Relaxed crystal structures

La3ScO6 (P21/c), relaxed in r2SCAN:
{"group": "P2_1/n", "cell": {"a": 5.848, "b": 6.095, "c": 8.568, "beta": 89.26}, "sites": [["Sc", "2a", 0, 0, 0], ["La", "2d", 0, 0, 0.5], ["La", "4e", 0.5179, 0.9499, 0.2465], ["O", "4e", 0.1323, 0.0651, 0.2314], ["O", "4e", 0.7089, 0.1806, 0.064], ["O", "4e", 0.1774, 0.2894, 0.922]]}
